Relaxed structures: R-3m Bi2Se3(0001) on Cmc21 HfGeTe4(010)

6 cells of Bi2Se3(0001) on 2 of HfGeTe4(010), with [1-210] along [100]; the film is strained by +2.4% and −4.0% in the plane and +1.0% along its normal. The learned potential PET-MAD placed the film on the substrate, for up to three pairs of terminations. DFT then relaxed up to 6 Å on each side of the interface, with the rest of the substrate held and the rest of the film rigid, and the same atoms of each slab alone.

The interface (36 Bi, 12 Ge, 12 Hf, 54 Se and 48 Te atoms), relaxed in r2SCAN+rVV10:
162
Lattice="3.9803 0 0 0 22.0712 0 0 0 67.2" pbc="T T F"
Te 0.003 10.693 7.185
Te 0.003 21.728 7.185
Te 0.002 2.099 8.431
Te 0.002 13.134 8.431
Te 1.984 8.017 8.773
Te 1.984 19.053 8.773
Hf 1.988 0.031 9.312
Hf 1.988 11.067 9.312
Te 1.99 4.679 10.438
Te 1.99 15.715 10.438
Ge 3.978 7.636 10.537
Ge 3.978 18.672 10.537
Ge 1.988 2.111 11.215
Ge 1.988 13.147 11.215
Te 3.98 10.209 11.319
Te 3.98 21.245 11.319
Hf 0 5.528 12.439
Hf 0 16.563 12.439
Te 0 2.525 12.963
Te 0 13.56 12.963
Te 1.99 7.589 13.271
Te 1.99 18.624 13.271
Te 1.99 5.193 14.605
Te 1.99 16.229 14.605
Te 1.99 10.711 15.222
Te 1.99 21.746 15.222
Te 1.99 2.071 16.556
Te 1.99 13.106 16.556
Te 0 8.043 16.864
Te 0 19.078 16.864
Hf 0 0.01 17.387
Hf 0 11.045 17.387
Te 0 4.68 18.536
Te 0 15.716 18.536
Ge 1.99 7.607 18.61
Ge 1.99 18.643 18.61
Ge 0 2.09 19.314
Ge 0 13.125 19.314
Te 1.99 10.198 19.388
Te 1.99 21.233 19.388
Hf 1.99 5.528 20.536
Hf 1.99 16.563 20.536
Te 1.99 2.525 21.06
Te 1.99 13.56 21.06
Te 0 7.589 21.368
Te 0 18.624 21.368
Te 0 5.193 22.702
Te 0 16.229 22.702
Te 0 10.711 23.319
Te 0 21.746 23.319
Te 0 2.071 24.653
Te 0 13.106 24.653
Te 1.99 8.043 24.962
Te 1.99 19.078 24.962
Hf 1.991 0.009 25.496
Hf 1.99 11.038 25.478
Te 1.995 4.67 26.597
Te 1.99 15.683 26.567
Ge 0 7.629 26.699
Ge 0 18.656 26.706
Ge 1.993 2.101 27.434
Ge 1.99 13.114 27.393
Te 0 10.202 27.482
Te 0.001 21.231 27.5
Hf 0.005 5.561 28.579
Hf 3.98 16.54 28.564
Te 0.004 2.525 29.195
Te 3.98 13.504 29.155
Te 1.99 7.653 29.442
Te 1.991 18.58 29.493
Te 2 5.236 30.7
Te 1.99 16.097 30.655
Se 2.127 10.722 33.349
Se 2.142 3.291 33.439
Se 0.132 7.067 33.401
Se 0.131 14.396 33.385
Se 0.149 21.74 33.386
Se 2.143 18.144 33.452
Bi 0.135 9.464 34.937
Bi 2.125 13.109 34.94
Bi 0.15 2.039 34.993
Bi 2.127 5.779 34.974
Bi 0.148 16.813 34.994
Bi 2.141 20.504 34.984
Se 0.138 4.484 36.909
Se 2.129 8.146 36.895
Se 0.137 11.836 36.914
Se 2.137 15.509 36.904
Se 0.146 19.177 36.925
Se 2.138 0.803 36.962
Bi 2.134 3.151 38.87
Bi 0.144 6.829 38.87
Bi 2.134 10.508 38.87
Bi 0.144 14.186 38.87
Bi 2.134 17.865 38.87
Bi 0.144 21.543 38.87
Se 0.142 1.894 40.446
Se 2.132 5.573 40.446
Se 0.142 9.251 40.446
Se 2.132 12.93 40.446
Se 0.142 16.608 40.446
Se 2.132 20.287 40.446
Se 2.137 0.773 43.223
Se 0.147 4.452 43.223
Se 2.137 8.13 43.223
Se 0.147 11.809 43.223
Se 2.137 15.487 43.223
Se 0.147 19.166 43.223
Bi 2.139 3.194 44.796
Bi 0.149 6.873 44.796
Bi 2.139 10.551 44.796
Bi 0.149 14.23 44.796
Bi 2.139 17.909 44.796
Bi 0.149 21.587 44.796
Se 0.145 1.946 46.748
Se 2.135 5.625 46.748
Se 0.145 9.303 46.748
Se 2.135 12.982 46.748
Se 0.145 16.66 46.748
Se 2.135 20.339 46.748
Bi 2.134 0.698 48.703
Bi 0.144 4.377 48.703
Bi 2.134 8.055 48.703
Bi 0.144 11.734 48.703
Bi 2.134 15.412 48.703
Bi 0.144 19.091 48.703
Se 2.132 3.12 50.28
Se 0.142 6.799 50.28
Se 2.132 10.477 50.28
Se 0.142 14.156 50.28
Se 2.132 17.835 50.28
Se 0.142 21.513 50.28
Se 0.147 1.999 53.056
Se 2.137 5.678 53.056
Se 0.147 9.357 53.056
Se 2.137 13.035 53.056
Se 0.147 16.714 53.056
Se 2.137 20.392 53.056
Bi 2.139 0.742 54.63
Bi 0.149 4.42 54.63
Bi 2.139 8.099 54.63
Bi 0.149 11.778 54.63
Bi 2.139 15.456 54.63
Bi 0.149 19.135 54.63
Se 2.139 3.122 56.557
Se 0.149 6.801 56.557
Se 2.139 10.479 56.557
Se 0.149 14.158 56.557
Se 2.139 17.836 56.557
Se 0.149 21.515 56.557
Bi 0.147 1.826 58.507
Bi 2.138 5.504 58.507
Bi 0.147 9.183 58.507
Bi 2.138 12.861 58.507
Bi 0.147 16.54 58.507
Bi 2.138 20.218 58.507
Se 2.137 0.563 60.065
Se 0.147 4.241 60.065
Se 2.137 7.92 60.065
Se 0.147 11.598 60.065
Se 2.137 15.277 60.065
Se 0.147 18.955 60.065

The strained slab of R-3m Bi2Se3(0001) alone (36 Bi and 54 Se atoms), relaxed in r2SCAN+rVV10:
90
Lattice="3.9803 0 0 0 22.0712 0 0 0 40.32" pbc="T T F"
Se 2.136 3.379 6.819
Se 0.146 7.058 6.82
Se 2.136 10.736 6.818
Se 0.146 14.414 6.821
Se 2.136 18.094 6.817
Se 0.146 21.771 6.82
Bi 0.147 2.109 8.386
Bi 2.137 5.787 8.386
Bi 0.146 9.467 8.385
Bi 2.136 13.142 8.387
Bi 0.146 16.824 8.385
Bi 2.136 20.5 8.386
Se 2.136 0.81 10.335
Se 0.146 4.489 10.335
Se 2.136 8.168 10.335
Se 0.146 11.845 10.337
Se 2.136 15.525 10.334
Se 0.146 19.204 10.336
Bi 2.137 3.174 12.283
Bi 0.147 6.853 12.283
Bi 2.137 10.531 12.283
Bi 0.147 14.21 12.283
Bi 2.137 17.888 12.283
Bi 0.147 21.567 12.283
Se 0.146 1.918 13.859
Se 2.136 5.596 13.859
Se 0.146 9.275 13.859
Se 2.136 12.954 13.859
Se 0.146 16.632 13.859
Se 2.136 20.311 13.859
Se 2.141 0.797 16.635
Se 0.151 4.475 16.635
Se 2.141 8.154 16.635
Se 0.151 11.832 16.635
Se 2.141 15.511 16.635
Se 0.151 19.189 16.635
Bi 2.143 3.218 18.209
Bi 0.152 6.897 18.209
Bi 2.143 10.575 18.209
Bi 0.152 14.254 18.209
Bi 2.143 17.932 18.209
Bi 0.152 21.611 18.209
Se 0.149 1.97 20.161
Se 2.139 5.648 20.161
Se 0.149 9.327 20.161
Se 2.139 13.005 20.161
Se 0.149 16.684 20.161
Se 2.139 20.362 20.161
Bi 2.137 0.722 22.116
Bi 0.147 4.4 22.116
Bi 2.137 8.079 22.116
Bi 0.147 11.757 22.116
Bi 2.137 15.436 22.116
Bi 0.147 19.114 22.116
Se 2.136 3.144 23.692
Se 0.146 6.823 23.692
Se 2.136 10.501 23.692
Se 0.146 14.18 23.692
Se 2.136 17.858 23.692
Se 0.146 21.537 23.692
Se 0.151 2.023 26.469
Se 2.141 5.702 26.469
Se 0.151 9.38 26.469
Se 2.141 13.059 26.469
Se 0.151 16.737 26.469
Se 2.141 20.416 26.469
Bi 2.143 0.766 28.043
Bi 0.152 4.444 28.043
Bi 2.143 8.123 28.043
Bi 0.152 11.801 28.043
Bi 2.143 15.48 28.043
Bi 0.152 19.158 28.043
Se 2.143 3.146 29.97
Se 0.153 6.824 29.97
Se 2.143 10.503 29.97
Se 0.153 14.181 29.97
Se 2.143 17.86 29.97
Se 0.153 21.538 29.97
Bi 0.151 1.849 31.92
Bi 2.141 5.528 31.92
Bi 0.151 9.206 31.92
Bi 2.141 12.885 31.92
Bi 0.151 16.563 31.92
Bi 2.141 20.242 31.92
Se 2.141 0.586 33.478
Se 0.151 4.265 33.478
Se 2.141 7.943 33.478
Se 0.151 11.622 33.478
Se 2.141 15.3 33.478
Se 0.151 18.979 33.478
